Relaxed structures from a DFT study of the Σ67 (972)[-111] symmetric tilt grain boundary in fcc Al

They can include metastable forms and reference structures, such as a clean host or a free molecule. Learned potentials proposed many of the starting structures, and made any amorphous part.

One form of the boundary (Al156), relaxed in r2SCAN:
156
Lattice="6.9189 0 0 2.3063 13.3488 0 0 0 27.7621" pbc="T T T"
Al 6.926 6.128 0.014
Al 4.613 0.244 0.181
Al 4.609 7.721 0.377
Al 2.302 1.834 0.541
Al 2.302 9.302 0.688
Al 6.91 3.441 0.862
Al 6.919 10.914 1.009
Al 4.617 5.047 1.155
Al 4.63 12.505 1.427
Al 2.313 6.615 1.582
Al 6.924 0.76 1.779
Al 6.908 8.204 1.928
Al 4.6 2.318 2.076
Al 4.588 9.825 2.245
Al 2.291 3.946 2.377
Al 2.322 11.444 2.504
Al 6.948 5.543 2.838
Al 6.945 12.987 3.007
Al 4.626 7.131 3.19
Al 2.306 1.217 3.335
Al 2.279 8.663 3.455
Al 6.886 2.869 3.632
Al 6.897 10.31 3.707
Al 4.602 4.484 3.812
Al 4.737 11.962 4.372
Al 2.35 6.062 4.488
Al 0.031 0.163 4.629
Al 6.905 7.551 4.815
Al 4.606 1.681 4.882
Al 2.316 3.365 5.027
Al 4.589 9.231 4.973
Al 2.301 10.835 5.067
Al 2.328 0.705 6.335
Al 6.971 2.36 6.335
Al 4.761 3.979 6.335
Al 7.317 5.146 6.335
Al 4.639 6.675 6.335
Al 2.296 8.235 6.335
Al 6.886 9.884 6.335
Al 7.08 12.589 6.335
Al 2.316 3.365 7.642
Al 2.301 10.835 7.602
Al 4.589 9.231 7.696
Al 4.606 1.681 7.788
Al 6.905 7.551 7.854
Al 0.031 0.163 8.04
Al 2.35 6.062 8.181
Al 4.737 11.962 8.297
Al 4.602 4.484 8.857
Al 6.886 2.869 9.037
Al 6.897 10.31 8.962
Al 2.279 8.663 9.214
Al 2.306 1.217 9.334
Al 4.626 7.131 9.479
Al 6.945 12.987 9.662
Al 6.948 5.543 9.831
Al 2.322 11.444 10.165
Al 2.291 3.946 10.292
Al 4.588 9.825 10.424
Al 4.6 2.318 10.593
Al 6.908 8.204 10.741
Al 6.924 0.76 10.891
Al 2.313 6.615 11.087
Al 4.63 12.505 11.242
Al 4.617 5.047 11.514
Al 6.919 10.914 11.66
Al 6.91 3.441 11.808
Al 2.302 9.302 11.981
Al 2.302 1.834 12.128
Al 4.609 7.721 12.292
Al 4.613 0.244 12.488
Al 6.926 6.128 12.655
Al 2.315 12.015 12.873
Al 2.306 4.538 13.034
Al 4.613 10.42 13.188
Al 4.612 2.929 13.362
Al 6.92 8.81 13.516
Al 6.911 1.334 13.677
Al 2.299 7.221 13.895
Al 4.612 13.105 14.062
Al 4.616 5.628 14.258
Al 6.923 11.515 14.422
Al 6.923 4.046 14.57
Al 2.315 9.908 14.743
Al 2.307 2.434 14.89
Al 4.608 8.302 15.036
Al 4.595 0.844 15.308
Al 6.912 6.734 15.463
Al 2.302 12.589 15.66
Al 2.317 5.144 15.809
Al 4.625 11.031 15.957
Al 4.637 3.523 16.126
Al 6.935 9.402 16.258
Al 6.904 1.905 16.385
Al 2.277 7.805 16.719
Al 2.28 0.362 16.888
Al 4.6 6.218 17.071
Al 6.919 12.132 17.216
Al 6.947 4.686 17.336
Al 2.34 10.479 17.513
Al 2.328 3.039 17.588
Al 4.624 8.865 17.693
Al 4.488 1.387 18.253
Al 6.875 7.286 18.369
Al 9.194 13.185 18.511
Al 2.321 5.798 18.696
Al 4.619 11.668 18.763
Al 6.924 2.513 18.948
Al 4.637 4.118 18.854
Al 6.91 9.983 18.908
Al 2.146 0.76 20.216
Al 2.339 3.465 20.216
Al 6.929 5.114 20.216
Al 4.586 6.674 20.216
Al 1.908 8.203 20.216
Al 4.464 9.37 20.216
Al 2.254 10.989 20.216
Al 6.897 12.644 20.216
Al 6.924 2.513 21.483
Al 6.91 9.983 21.523
Al 4.637 4.118 21.577
Al 2.321 5.798 21.735
Al 4.619 11.668 21.669
Al 9.194 13.185 21.921
Al 6.875 7.286 22.063
Al 4.488 1.387 22.178
Al 4.624 8.865 22.739
Al 2.328 3.039 22.843
Al 2.34 10.479 22.918
Al 6.947 4.686 23.095
Al 6.919 12.132 23.215
Al 4.6 6.218 23.36
Al 2.28 0.362 23.543
Al 2.277 7.805 23.712
Al 6.904 1.905 24.046
Al 6.935 9.402 24.173
Al 4.637 3.523 24.305
Al 4.625 11.031 24.474
Al 2.317 5.144 24.622
Al 2.302 12.589 24.772
Al 6.912 6.734 24.968
Al 4.595 0.844 25.123
Al 4.608 8.302 25.396
Al 2.307 2.434 25.541
Al 2.315 9.908 25.689
Al 6.923 4.046 25.862
Al 6.923 11.515 26.009
Al 4.616 5.628 26.173
Al 4.612 13.105 26.369
Al 2.299 7.221 26.536
Al 6.911 1.334 26.754
Al 6.92 8.81 26.915
Al 4.612 2.929 27.069
Al 4.613 10.42 27.243
Al 2.306 4.538 27.397
Al 2.315 12.015 27.558

One form of the boundary (Al158), relaxed in r2SCAN:
158
Lattice="6.9189 0 0 2.3063 13.3488 0 0 0 28.0577" pbc="T T T"
Al 5.761 6.92 0.206
Al 3.467 1.056 0.416
Al 3.447 8.5 0.557
Al 1.155 2.645 0.741
Al 8.052 10.096 0.856
Al 5.774 4.255 1.057
Al 5.752 11.71 1.165
Al 3.48 5.833 1.468
Al 3.479 13.297 1.622
Al 8.069 7.405 1.78
Al 5.767 1.564 1.957
Al 5.738 8.987 2.095
Al 3.444 3.162 2.294
Al 3.417 10.613 2.395
Al 1.171 4.775 2.575
Al 8.068 12.246 2.643
Al 5.787 6.333 3.055
Al 3.484 0.463 3.217
Al 3.449 7.892 3.369
Al 1.146 2.013 3.494
Al 8.029 9.454 3.602
Al 5.74 3.669 3.777
Al 5.728 11.118 3.827
Al 3.57 5.308 4.431
Al 3.567 12.76 4.539
Al 8.086 6.852 4.708
Al 5.784 0.978 4.798
Al 3.431 2.568 5.047
Al 5.729 8.371 4.956
Al 3.422 10.022 5.09
Al 1.142 4.168 5.158
Al 8.048 11.643 5.176
Al 3.575 0.066 6.435
Al 1.146 1.559 6.435
Al 5.722 3.226 6.435
Al 5.92 5.934 6.435
Al 3.444 7.387 6.435
Al 8.051 9.076 6.435
Al 5.704 10.719 6.435
Al 1.142 4.168 7.711
Al 8.048 11.643 7.693
Al 3.431 2.568 7.823
Al 3.422 10.022 7.779
Al 5.729 8.371 7.913
Al 5.784 0.978 8.071
Al 8.086 6.852 8.161
Al 3.567 12.76 8.331
Al 3.57 5.308 8.438
Al 5.728 11.118 9.042
Al 5.74 3.669 9.092
Al 8.029 9.454 9.268
Al 1.146 2.013 9.375
Al 3.449 7.892 9.5
Al 3.484 0.463 9.652
Al 5.787 6.333 9.815
Al 8.068 12.246 10.226
Al 1.171 4.775 10.294
Al 3.417 10.613 10.474
Al 3.444 3.162 10.576
Al 5.738 8.987 10.774
Al 5.767 1.564 10.912
Al 8.069 7.405 11.089
Al 3.479 13.297 11.247
Al 3.48 5.833 11.402
Al 5.752 11.71 11.704
Al 5.774 4.255 11.812
Al 8.052 10.096 12.013
Al 1.155 2.645 12.129
Al 3.447 8.5 12.312
Al 3.467 1.056 12.453
Al 5.761 6.92 12.664
Al 8.065 12.814 12.9
Al 1.165 5.344 13.028
Al 3.446 11.196 13.219
Al 3.468 3.753 13.345
Al 5.758 9.596 13.553
Al 5.779 2.153 13.679
Al 8.06 8.005 13.87
Al 1.16 0.535 13.998
Al 3.465 6.428 14.234
Al 5.758 12.293 14.445
Al 5.778 4.849 14.586
Al 8.071 10.704 14.769
Al 1.174 3.252 14.885
Al 3.452 9.094 15.086
Al 3.473 1.639 15.194
Al 5.745 7.516 15.496
Al 5.746 0.052 15.651
Al 1.156 5.944 15.809
Al 3.459 11.785 15.986
Al 3.487 4.362 16.124
Al 5.782 10.187 16.323
Al 5.808 2.736 16.424
Al 8.055 8.574 16.604
Al 1.157 1.102 16.672
Al 3.438 7.015 17.083
Al 5.741 12.886 17.246
Al 5.776 5.456 17.398
Al 8.079 11.335 17.523
Al 1.196 3.894 17.631
Al 3.485 9.679 17.806
Al 3.498 2.23 17.856
Al 5.655 8.04 18.46
Al 5.658 0.589 18.567
Al 1.139 6.497 18.737
Al 3.441 12.371 18.827
Al 3.496 4.978 18.985
Al 5.804 3.327 19.119
Al 5.794 10.78 19.075
Al 1.177 1.706 19.205
Al 8.083 9.181 19.187
Al 3.521 2.63 20.463
Al 1.174 4.273 20.463
Al 5.781 5.962 20.463
Al 3.305 7.415 20.463
Al 3.503 10.123 20.463
Al 8.08 11.789 20.463
Al 5.651 13.283 20.463
Al 1.177 1.706 21.722
Al 8.083 9.181 21.74
Al 5.804 3.327 21.808
Al 3.496 4.978 21.942
Al 5.794 10.78 21.852
Al 3.441 12.371 22.1
Al 1.139 6.497 22.19
Al 5.658 0.589 22.36
Al 5.655 8.04 22.467
Al 3.498 2.23 23.071
Al 3.485 9.679 23.121
Al 1.196 3.894 23.296
Al 8.079 11.335 23.404
Al 5.776 5.456 23.529
Al 5.741 12.886 23.681
Al 3.438 7.015 23.843
Al 1.157 1.102 24.255
Al 8.055 8.574 24.323
Al 5.808 2.736 24.503
Al 5.782 10.187 24.604
Al 3.487 4.362 24.803
Al 3.459 11.785 24.941
Al 1.156 5.944 25.118
Al 5.746 0.052 25.276
Al 5.745 7.516 25.43
Al 3.473 1.639 25.733
Al 3.452 9.094 25.841
Al 1.174 3.252 26.042
Al 8.071 10.704 26.157
Al 5.778 4.849 26.341
Al 5.758 12.293 26.482
Al 3.465 6.428 26.693
Al 1.16 0.535 26.928
Al 8.06 8.005 27.057
Al 5.779 2.153 27.248
Al 5.758 9.596 27.373
Al 3.468 3.753 27.582
Al 3.446 11.196 27.708
Al 1.165 5.344 27.899
Al 8.065 12.814 28.027

One form of the boundary (Al156), relaxed in r2SCAN:
156
Lattice="6.9189 0 0 2.3063 13.3488 0 0 0 27.7987" pbc="T T T"
Al 3.484 3.468 0.157
Al 3.429 10.904 0.23
Al 1.185 5.044 0.54
Al 8.066 12.523 0.511
Al 5.773 6.62 0.852
Al 3.474 0.776 1.03
Al 3.446 8.195 1.18
Al 1.162 2.381 1.394
Al 8.038 9.767 1.435
Al 5.805 3.989 1.688
Al 5.736 11.421 1.706
Al 3.498 5.54 2.142
Al 3.499 13.031 2.268
Al 8.077 7.073 2.44
Al 5.79 1.261 2.567
Al 5.732 8.658 2.716
Al 3.454 2.883 2.906
Al 3.415 10.326 2.949
Al 8.05 11.953 3.114
Al 1.285 4.508 3.549
Al 3.518 0.201 3.85
Al 5.808 6.049 3.805
Al 3.443 7.539 4.086
Al 1.148 1.76 4.179
Al 8.069 9.145 4.193
Al 5.777 3.378 4.304
Al 5.767 10.852 4.307
Al 5.8 0.811 5.588
Al 3.439 2.39 5.596
Al 3.663 5.113 5.586
Al 1.163 6.553 5.597
Al 5.786 8.23 5.595
Al 3.503 9.854 5.597
Al 8.193 11.453 5.598
Al 3.792 12.625 5.579
Al 5.774 3.369 6.887
Al 5.761 10.846 6.885
Al 1.148 1.751 7.008
Al 8.067 9.14 6.999
Al 3.443 7.53 7.102
Al 3.516 0.193 7.333
Al 5.808 6.042 7.383
Al 1.285 4.498 7.64
Al 8.046 11.942 8.083
Al 3.412 10.315 8.245
Al 3.451 2.872 8.286
Al 5.73 8.649 8.476
Al 5.788 1.251 8.622
Al 8.075 7.063 8.748
Al 3.496 13.021 8.923
Al 3.496 5.529 9.047
Al 5.803 3.979 9.502
Al 5.732 11.411 9.486
Al 1.159 2.372 9.796
Al 8.034 9.755 9.757
Al 3.443 8.184 10.01
Al 3.471 0.765 10.159
Al 5.771 6.61 10.337
Al 1.182 5.033 10.649
Al 8.062 12.513 10.682
Al 3.482 3.457 11.034
Al 3.426 10.894 10.961
Al 5.741 9.281 11.279
Al 5.781 1.858 11.382
Al 8.06 7.691 11.599
Al 1.165 0.251 11.707
Al 3.467 6.124 11.91
Al 5.745 11.993 12.177
Al 5.787 4.553 12.272
Al 8.049 10.38 12.517
Al 1.172 2.958 12.572
Al 3.436 8.785 12.818
Al 3.477 1.345 12.914
Al 5.755 7.213 13.179
Al 8.058 13.088 13.383
Al 1.162 5.647 13.49
Al 3.441 11.481 13.707
Al 3.48 4.058 13.812
Al 5.796 2.445 14.13
Al 5.741 9.881 14.056
Al 1.159 0.826 14.411
Al 8.041 8.305 14.44
Al 3.452 6.728 14.751
Al 5.752 12.573 14.93
Al 5.779 5.154 15.079
Al 1.187 3.581 15.335
Al 8.063 10.967 15.294
Al 3.489 1.928 15.605
Al 3.42 9.359 15.587
Al 5.727 7.809 16.042
Al 5.726 0.318 16.167
Al 1.148 6.276 16.339
Al 3.436 12.087 16.466
Al 3.494 4.691 16.616
Al 5.81 3.022 16.848
Al 5.771 10.465 16.805
Al 1.175 1.395 17.013
Al 7.941 8.841 17.448
Al 3.418 7.299 17.704
Al 5.708 13.148 17.749
Al 5.783 5.809 17.986
Al 1.157 4.204 18.092
Al 8.077 11.588 18.079
Al 3.458 2.497 18.206
Al 3.448 9.971 18.203
Al 5.434 0.724 19.479
Al 1.032 1.896 19.497
Al 5.722 3.495 19.496
Al 3.439 5.119 19.495
Al 8.062 6.795 19.496
Al 5.562 8.236 19.485
Al 5.786 10.958 19.495
Al 3.425 12.537 19.488
Al 3.465 2.503 20.785
Al 3.452 9.98 20.786
Al 1.158 4.209 20.898
Al 8.077 11.598 20.907
Al 5.782 5.818 21.002
Al 5.709 13.155 21.232
Al 3.417 7.307 21.283
Al 7.94 8.851 21.539
Al 1.179 1.407 21.982
Al 5.813 3.034 22.145
Al 5.774 10.476 22.185
Al 3.495 4.7 22.375
Al 3.437 12.098 22.521
Al 1.15 6.286 22.648
Al 5.729 0.328 22.822
Al 5.729 7.819 22.946
Al 3.493 1.937 23.385
Al 3.423 9.369 23.401
Al 1.191 3.593 23.656
Al 8.066 10.977 23.695
Al 5.782 5.165 23.91
Al 5.754 12.584 24.058
Al 3.455 6.739 24.236
Al 8.043 8.315 24.548
Al 1.163 0.836 24.581
Al 5.8 2.455 24.861
Al 5.744 9.892 24.934
Al 3.484 4.068 25.178
Al 3.444 11.491 25.281
Al 1.165 5.658 25.499
Al 8.061 13.098 25.606
Al 5.758 7.225 25.809
Al 3.48 1.356 26.076
Al 3.438 8.796 26.171
Al 1.176 2.969 26.416
Al 8.053 10.391 26.471
Al 5.789 4.564 26.718
Al 5.749 12.004 26.813
Al 3.47 6.135 27.079
Al 1.167 0.261 27.283
Al 8.063 7.702 27.39
Al 5.785 1.868 27.606
Al 5.745 9.291 27.711

The cleaved cell (Al156), relaxed in r2SCAN:
156
Lattice="6.9189 0 0 2.3063 13.3488 0 0 0 40.7621" pbc="T T F"
Al 4.717 3.845 6.95
Al 7.02 9.713 7.112
Al 6.951 2.273 7.295
Al 2.328 8.146 7.464
Al 2.302 0.661 7.611
Al 4.573 6.48 7.701
Al 6.872 12.346 7.88
Al 6.949 4.91 8.127
Al 2.357 3.364 8.313
Al 2.327 10.78 8.291
Al 4.656 9.224 8.455
Al 4.628 1.691 8.702
Al 6.897 7.553 8.853
Al 6.882 0.077 9.015
Al 2.295 5.986 9.231
Al 4.595 11.85 9.394
Al 4.632 4.381 9.645
Al 6.925 10.25 9.813
Al 6.945 2.775 9.993
Al 2.324 8.658 10.162
Al 2.315 1.207 10.296
Al 4.621 7.092 10.442
Al 6.917 12.945 10.627
Al 6.925 5.471 10.829
Al 2.31 11.346 10.998
Al 2.318 3.878 11.13
Al 4.621 9.757 11.299
Al 4.631 2.28 11.476
Al 6.931 8.157 11.634
Al 6.926 0.672 11.802
Al 2.324 6.564 11.989
Al 4.618 12.444 12.154
Al 4.618 4.984 12.357
Al 6.917 10.862 12.536
Al 6.926 3.387 12.713
Al 2.312 9.267 12.895
Al 2.308 1.795 13.044
Al 4.615 7.68 13.207
Al 4.606 0.203 13.403
Al 6.918 6.094 13.574
Al 2.305 11.966 13.745
Al 2.312 4.5 13.905
Al 4.614 10.377 14.067
Al 4.61 2.893 14.241
Al 6.913 8.779 14.405
Al 6.904 1.288 14.571
Al 2.29 7.186 14.787
Al 4.596 13.065 14.957
Al 4.604 5.587 15.124
Al 6.906 11.481 15.295
Al 6.907 4.011 15.44
Al 2.297 9.882 15.629
Al 2.289 2.41 15.772
Al 4.588 8.275 15.934
Al 4.575 0.813 16.194
Al 6.891 6.702 16.348
Al 2.277 12.558 16.532
Al 2.291 5.112 16.675
Al 4.598 10.995 16.835
Al 4.612 3.494 16.988
Al 6.905 9.378 17.131
Al 6.877 1.885 17.251
Al 2.249 7.784 17.577
Al 2.253 0.34 17.744
Al 4.571 6.189 17.907
Al 6.888 12.099 18.069
Al 6.916 4.651 18.191
Al 2.304 10.442 18.395
Al 2.297 3.009 18.458
Al 4.581 8.832 18.587
Al 4.48 1.385 19.075
Al 6.854 7.282 19.188
Al 9.164 13.177 19.344
Al 2.292 5.768 19.525
Al 4.59 11.648 19.61
Al 4.613 4.098 19.708
Al 6.893 2.498 19.817
Al 6.862 9.98 19.774
Al 2.129 0.784 20.922
Al 4.561 6.705 20.95
Al 1.9 8.236 20.922
Al 6.913 5.143 21.044
Al 6.874 12.676 21.046
Al 2.32 3.484 21.074
Al 4.421 9.4 21.099
Al 2.231 11.027 21.069
Al 6.914 2.58 22.347
Al 4.619 4.183 22.419
Al 6.901 10.031 22.381
Al 4.608 11.731 22.509
Al 2.317 5.867 22.554
Al 9.189 13.249 22.765
Al 6.873 7.344 22.888
Al 4.481 1.445 23.034
Al 4.634 8.939 23.615
Al 2.327 3.108 23.701
Al 2.344 10.537 23.772
Al 6.948 4.753 23.935
Al 6.917 12.19 24.055
Al 4.6 6.285 24.195
Al 2.278 0.423 24.371
Al 2.28 7.863 24.53
Al 6.914 1.967 24.884
Al 6.952 9.466 25.013
Al 4.647 3.586 25.131
Al 4.636 11.096 25.315
Al 2.328 5.209 25.459
Al 2.312 12.646 25.611
Al 6.927 6.794 25.796
Al 4.608 0.904 25.946
Al 4.626 8.348 26.232
Al 2.324 2.495 26.376
Al 2.337 9.963 26.521
Al 6.948 4.103 26.697
Al 6.95 11.573 26.841
Al 4.633 5.682 27.003
Al 4.629 13.166 27.169
Al 2.32 7.275 27.346
Al 6.941 1.388 27.57
Al 6.954 8.867 27.728
Al 4.643 2.985 27.871
Al 4.649 10.464 28.049
Al 2.329 4.59 28.222
Al 2.334 12.05 28.397
Al 6.947 6.168 28.603
Al 4.649 0.281 28.762
Al 4.643 7.74 28.968
Al 2.339 1.88 29.134
Al 2.351 9.35 29.284
Al 6.954 3.482 29.463
Al 6.959 10.952 29.627
Al 4.641 5.07 29.762
Al 4.642 12.542 29.929
Al 2.328 6.666 30.131
Al 6.95 0.812 30.322
Al 6.953 8.278 30.466
Al 4.652 2.38 30.594
Al 4.664 9.847 30.768
Al 2.333 3.971 30.949
Al 2.348 11.454 31.113
Al 6.921 5.572 31.372
Al 6.934 13.058 31.531
Al 4.601 7.151 31.749
Al 2.306 1.281 31.912
Al 2.344 8.766 32.051
Al 6.984 2.945 32.301
Al 6.992 10.438 32.439
Al 4.656 4.501 32.468
Al 4.667 11.986 32.631
Al 2.281 6.074 32.884
Al 6.903 0.202 33.062
Al 6.941 7.738 33.146
Al 4.655 1.866 33.292
Al 4.669 9.345 33.468
Al 2.425 3.44 33.654
Al 2.432 10.912 33.812

The cleaved cell (Al156), relaxed in r2SCAN with forces of up to 0.11 eV/Å left:
156
Lattice="6.9189 0 0 2.3063 13.3488 0 0 0 40.7621" pbc="T T F"
Al 2.311 12.865 6.803
Al 4.635 3.731 7.287
Al 7.037 9.582 7.415
Al 6.841 2.117 7.556
Al 2.338 8.021 7.786
Al 2.291 0.462 7.909
Al 4.563 6.359 8.025
Al 6.905 12.259 8.134
Al 6.909 4.781 8.411
Al 2.412 10.698 8.501
Al 2.269 3.182 8.594
Al 4.684 9.1 8.773
Al 4.581 1.588 9.058
Al 6.902 7.431 9.159
Al 2.274 5.844 9.529
Al 9.204 13.345 9.471
Al 4.648 11.716 9.749
Al 4.593 4.265 9.967
Al 6.982 10.154 10.092
Al 6.914 2.669 10.302
Al 2.339 8.543 10.464
Al 2.313 1.086 10.63
Al 4.621 6.975 10.758
Al 6.92 12.825 10.95
Al 6.915 5.359 11.135
Al 2.343 11.219 11.289
Al 2.296 3.76 11.443
Al 4.659 9.634 11.616
Al 4.622 2.175 11.809
Al 6.942 8.045 11.94
Al 6.931 0.564 12.16
Al 2.325 6.452 12.298
Al 4.633 12.319 12.488
Al 4.613 4.87 12.677
Al 6.945 10.738 12.847
Al 6.923 3.271 13.027
Al 2.329 9.147 13.212
Al 2.316 1.683 13.361
Al 4.628 7.563 13.524
Al 4.62 0.081 13.717
Al 6.926 5.979 13.877
Al 2.323 11.843 14.059
Al 2.314 4.382 14.215
Al 4.635 10.251 14.386
Al 4.618 2.777 14.56
Al 6.927 8.657 14.724
Al 6.918 1.178 14.898
Al 2.303 7.067 15.089
Al 4.615 12.945 15.274
Al 4.616 5.469 15.435
Al 6.924 11.358 15.605
Al 6.916 3.897 15.758
Al 2.313 9.761 15.949
Al 2.306 2.296 16.101
Al 4.599 8.151 16.263
Al 4.592 0.696 16.504
Al 6.906 6.583 16.657
Al 2.299 12.443 16.842
Al 2.305 4.994 16.989
Al 4.614 10.873 17.15
Al 4.624 3.385 17.305
Al 6.913 9.264 17.451
Al 6.896 1.777 17.579
Al 2.268 7.677 17.884
Al 2.278 0.227 18.053
Al 4.59 6.074 18.214
Al 6.91 11.981 18.377
Al 6.926 4.529 18.509
Al 2.319 10.338 18.712
Al 2.32 2.891 18.799
Al 4.581 8.719 18.937
Al 4.539 1.281 19.336
Al 6.867 7.189 19.465
Al 2.275 13.064 19.639
Al 2.301 5.632 19.794
Al 4.626 11.54 19.912
Al 4.632 3.979 20.035
Al 6.897 9.881 20.105
Al 6.922 2.378 20.165
Al 2.066 8.194 20.942
Al 2.211 0.742 21.079
Al 4.57 6.647 21.132
Al 6.918 5.106 21.332
Al 6.913 12.628 21.336
Al 2.323 3.437 21.421
Al 2.284 10.955 21.396
Al 4.53 9.341 21.455
Al 6.869 2.662 22.689
Al 4.595 4.267 22.746
Al 6.943 10.102 22.714
Al 2.307 5.954 22.812
Al 4.623 11.78 22.806
Al 9.198 13.314 23.003
Al 6.833 7.413 23.065
Al 4.42 1.516 23.257
Al 2.298 3.206 24.041
Al 4.641 9.062 23.979
Al 2.341 10.652 24.113
Al 6.929 4.864 24.238
Al 6.918 12.299 24.355
Al 4.586 6.395 24.486
Al 2.259 0.512 24.668
Al 2.25 7.966 24.806
Al 6.896 2.057 25.21
Al 6.953 9.579 25.341
Al 4.633 3.68 25.443
Al 4.639 11.215 25.644
Al 2.314 5.32 25.765
Al 2.296 12.755 25.929
Al 6.909 6.911 26.086
Al 4.587 1.002 26.247
Al 4.611 8.457 26.567
Al 2.309 2.596 26.693
Al 2.329 10.075 26.85
Al 6.932 4.212 26.997
Al 6.937 11.691 27.159
Al 4.619 5.791 27.301
Al 4.613 13.276 27.495
Al 2.306 7.392 27.65
Al 6.919 1.492 27.881
Al 6.937 8.977 28.035
Al 4.629 3.095 28.183
Al 4.624 10.585 28.389
Al 2.317 4.706 28.537
Al 2.321 12.16 28.748
Al 6.937 6.278 28.897
Al 4.621 0.39 29.087
Al 4.627 7.862 29.285
Al 2.325 2.003 29.437
Al 2.322 9.474 29.609
Al 6.941 3.596 29.771
Al 6.934 11.072 29.912
Al 4.63 5.187 30.064
Al 4.613 12.668 30.281
Al 2.316 6.805 30.443
Al 6.931 0.924 30.615
Al 6.94 8.373 30.743
Al 4.645 2.497 30.899
Al 4.62 9.971 31.1
Al 2.33 4.107 31.256
Al 2.292 11.574 31.517
Al 6.914 5.704 31.669
Al 6.889 13.148 31.895
Al 4.588 7.281 32.052
Al 2.327 1.418 32.206
Al 2.346 8.945 32.439
Al 6.981 3.087 32.579
Al 6.941 10.504 32.617
Al 4.657 4.637 32.772
Al 4.566 12.072 33.033
Al 2.269 6.207 33.191
Al 6.92 0.386 33.299
Al 6.939 7.863 33.434
Al 4.664 2.001 33.595
Al 4.706 9.436 33.797
Al 2.425 3.582 33.959
